ErRu2GaC (Cmcm)

This crystal was built from YRu2GaC (Cmcm; itself a constructed crystal) by replacing Y by Er.

PBEsol: plane-wave DFT (our DFT code), gave the structure
HSE06: hybrid DFT (our DFT code), relaxed for itself
PET-OMat-S: machine-learned potential, relaxed for itself

Computing times, on virtual CPUs of a shared AMD EPYC server
Method | k-points | One run
PBEsol (our DFT code) | 9×9×5 | 60 s on 6 CPUs
r2SCAN (VASP) | 9×9×5 | not given
HSE12s (our DFT code) | 9×9×5 | 16 min on 16 CPUs
HSE06 (our DFT code) | 9×9×5 | 26 min on 16 CPUs
PET-OMat-S | n/a | under 1 s on 1 CPU
One run is the wall time to compute the 10-atom cell from scratch, at fixed geometry with those k-points, plus any analysis of its bands, orbitals and charges, which differs between methods.

A machine-learned potential finds that this structure, once disturbed, distorts and gains at least 10 meV per atom. The formation energy's elemental references include diamond-cubic C. PBEsol: Without U the 4f levels lie too near the Fermi level. HSE06: An open 4f shell can settle in one of several states, which need not be the lowest. HSE06 tends to make a metal's bands too wide and its moments too large, so a GGA is often nearer to measurement. The density of states is a broadened average over interpolated bands, and can be 20% or more from the value at the Fermi level itself. The spins were started parallel, and another order may lie lower.

The crystal is orthorhombic, Cmcm (No. 63), with a = 3.886 Å, b = 10.898 Å, c = 7.227 Å. Its sites are C 4a (0, 0, 0); Ga 4c (0, 0.2702, 1/4); Er 4c (0, 0.5457, 1/4); Ru 8f (0, 0.1646, 0.556).

Property | PBEsol | HSE06 | PET-OMat-S
Formation energy (eV/atom) | −0.355 | n/a | −0.392
Spin moment per atom (μB) | 0.52 | 0.77 | n/a
Volume per atom (Å³) | 15.30 | n/a | 15.70
Bulk modulus (GPa) | n/a | n/a | 152
Density of states at E_F (states/eV per atom) | 1.97 | 0.43 | n/a

It has no band gap in PBEsol, and the states at the Fermi level are mainly Er f and Ru d. It has none in HSE12s or HSE06 either.

At 0 K, PET-OMat-S finds it unstable, with imaginary vibration in a supercell of 80 atoms (down to 47i cm⁻¹).